Relaxed structures: R-3m PtCoO2(0001) on I4/mmm In(001)

5 cells of PtCoO2(0001) on 3 of In(001), with [10-10] along [110]; the film is strained by −0.3% and −4.1% in the plane and +1.1% along its normal. The learned potential PET-MAD placed the film on the substrate, for up to three pairs of terminations. DFT then relaxed up to 6 Å on each side of the interface, with the rest of the substrate held and the rest of the film rigid, and the same atoms of each slab alone.

The interface (10 Co, 15 In, 20 O and 10 Pt atoms), relaxed in r2SCAN+rVV10:
55
Lattice="3.307 3.307 0 -6.614 3.307 0 0 0 35.84" pbc="T T F"
In -3.306 3.306 7.066
In 0.001 3.306 7.066
In -3.306 6.613 7.066
In -1.652 1.648 9.423
In -4.959 4.955 9.423
In -1.652 4.955 9.423
In 0 0 11.78
In -3.307 3.307 11.78
In 0 3.307 11.78
In -1.668 1.665 14.077
In 1.654 1.723 14.074
In -1.644 4.927 14.137
In -1.875 3.226 16.649
In -4.993 3.414 16.591
In 1.823 3.374 16.636
Pt -1.647 1.603 18.809
Pt 1.003 2.233 18.807
Pt -3.606 3.566 18.81
Pt -0.972 4.252 18.827
Pt -2.991 6.237 18.804
O -1.65 1.598 20.985
O 0.987 2.251 20.985
O -3.629 3.581 20.976
O -0.98 4.249 20.994
O -2.978 6.22 20.974
Co -3.177 2.054 21.964
Co -0.534 2.712 21.963
Co 2.109 3.37 21.956
Co -5.167 4.032 21.955
Co -2.518 4.696 21.959
O -0.08 1.179 22.958
O -4.71 2.506 22.96
O -2.062 3.172 22.963
O 0.584 3.829 22.961
O -4.051 5.148 22.957
Pt -0.08 1.182 24.963
Pt -4.709 2.505 24.963
Pt -2.064 3.166 24.963
Pt 0.582 3.827 24.963
Pt -4.048 5.15 24.963
O -0.077 1.183 26.931
O -4.707 2.505 26.931
O -2.061 3.167 26.931
O 0.585 3.828 26.931
O -4.045 5.151 26.931
Co -1.606 1.637 27.962
Co 1.039 2.298 27.962
Co -3.591 3.621 27.962
Co -0.945 4.282 27.962
Co -2.929 6.267 27.962
O -3.14 2.087 28.862
O -0.494 2.749 28.862
O 2.151 3.41 28.862
O -5.124 4.072 28.862
O -2.479 4.733 28.862

The strained slab of R-3m PtCoO2(0001) alone (10 Co, 20 O and 10 Pt atoms), relaxed in r2SCAN+rVV10:
40
Lattice="3.307 3.307 0 -6.614 3.307 0 0 0 23.04" pbc="T T F"
Pt -1.629 1.617 6.567
Pt 1.016 2.279 6.567
Pt -3.613 3.602 6.567
Pt -0.968 4.263 6.567
Pt -2.952 6.247 6.567
O -1.65 1.597 8.627
O 0.995 2.259 8.627
O -3.635 3.581 8.627
O -0.989 4.243 8.628
O -2.973 6.227 8.627
Co -3.18 2.052 9.618
Co -0.534 2.714 9.618
Co 2.111 3.375 9.618
Co -5.164 4.036 9.618
Co -2.518 4.698 9.618
O -0.08 1.184 10.619
O -4.71 2.507 10.619
O -2.064 3.169 10.619
O 0.582 3.83 10.619
O -4.048 5.153 10.619
Pt -0.08 1.183 12.627
Pt -4.709 2.506 12.627
Pt -2.064 3.167 12.627
Pt 0.582 3.829 12.627
Pt -4.048 5.151 12.627
O -0.077 1.184 14.596
O -4.707 2.507 14.596
O -2.061 3.168 14.596
O 0.585 3.83 14.596
O -4.045 5.152 14.596
Co -1.606 1.638 15.626
Co 1.039 2.3 15.626
Co -3.591 3.622 15.626
Co -0.945 4.284 15.626
Co -2.929 6.268 15.626
O -3.14 2.089 16.526
O -0.494 2.75 16.526
O 2.151 3.411 16.526
O -5.124 4.073 16.526
O -2.479 4.734 16.526

The interface (10 Co, 15 In, 20 O and 10 Pt atoms), relaxed in r2SCAN+rVV10:
55
Lattice="3.307 3.307 0 -6.614 3.307 0 0 0 34.56" pbc="T T F"
In -3.306 3.306 6.557
In 0.001 3.306 6.557
In -3.306 6.613 6.557
In -1.652 1.648 8.915
In -4.959 4.955 8.915
In -1.652 4.955 8.915
In 0 0 11.271
In -3.307 3.307 11.271
In 0 3.307 11.271
In 1.668 1.705 13.607
In -1.578 4.888 13.619
In -1.575 1.67 13.958
In -3.341 3.343 15.972
In -3.215 6.556 15.976
In 0.083 3.376 16.304
O -2.125 1.167 18.038
O 0.527 1.881 18.018
O -1.411 3.819 18.02
O -4.062 3.176 18.054
O -3.422 5.841 18.052
Co -0.992 2.299 19.058
Co 1.66 2.97 19.066
Co -5.606 3.644 19.057
Co -2.954 4.298 19.058
Co -0.321 4.951 19.068
O -0.524 0.777 20.049
O -2.513 2.767 20.049
O -4.482 4.749 20.046
O -1.85 5.424 20.046
O 0.125 3.415 20.051
Pt -0.529 0.776 22.048
Pt -2.515 2.762 22.048
Pt 0.128 3.419 22.049
Pt -4.494 4.744 22.047
Pt -1.854 5.411 22.047
O -0.537 0.774 24.044
O -2.521 2.759 24.044
O 0.124 3.42 24.044
O -4.505 4.743 24.044
O -1.86 5.404 24.044
Co -2.066 1.229 25.041
Co 0.58 1.891 25.041
Co -4.05 3.213 25.041
Co -1.404 3.875 25.041
Co -3.389 5.859 25.041
O -0.95 2.345 26.002
O 1.695 3.006 26.002
O -5.58 3.668 26.002
O -2.934 4.329 26.002
O -0.289 4.991 26.002
Pt -0.955 2.367 28.16
Pt 1.691 3.029 28.16
Pt -5.585 3.69 28.16
Pt -2.939 4.352 28.16
Pt -0.294 5.013 28.16

The strained slab of R-3m PtCoO2(0001) alone (10 Co, 20 O and 10 Pt atoms), relaxed in r2SCAN+rVV10:
40
Lattice="3.307 3.307 0 -6.614 3.307 0 0 0 23.04" pbc="T T F"
O -2.085 1.206 6.478
O 0.561 1.868 6.478
O -4.069 3.19 6.478
O -1.423 3.852 6.478
O -3.407 5.836 6.477
Co -0.972 2.318 7.389
Co 1.674 2.98 7.389
Co -5.601 3.641 7.388
Co -2.956 4.302 7.389
Co -0.31 4.964 7.389
O -0.516 0.791 8.425
O -2.5 2.775 8.425
O 0.146 3.437 8.425
O -4.484 4.759 8.425
O -1.838 5.421 8.425
Pt -0.522 0.787 10.407
Pt -2.506 2.771 10.407
Pt 0.14 3.433 10.407
Pt -4.49 4.755 10.407
Pt -1.844 5.417 10.407
O -0.525 0.784 12.413
O -2.509 2.769 12.413
O 0.136 3.43 12.413
O -4.494 4.753 12.413
O -1.848 5.414 12.413
Co -2.054 1.239 13.41
Co 0.592 1.901 13.41
Co -4.038 3.224 13.41
Co -1.393 3.885 13.41
Co -3.377 5.869 13.41
O -0.938 2.355 14.371
O 1.707 3.017 14.371
O -5.568 3.678 14.371
O -2.923 4.339 14.371
O -0.277 5.001 14.371
Pt -0.943 2.377 16.529
Pt 1.702 3.039 16.529
Pt -5.573 3.7 16.529
Pt -2.927 4.362 16.529
Pt -0.282 5.023 16.529
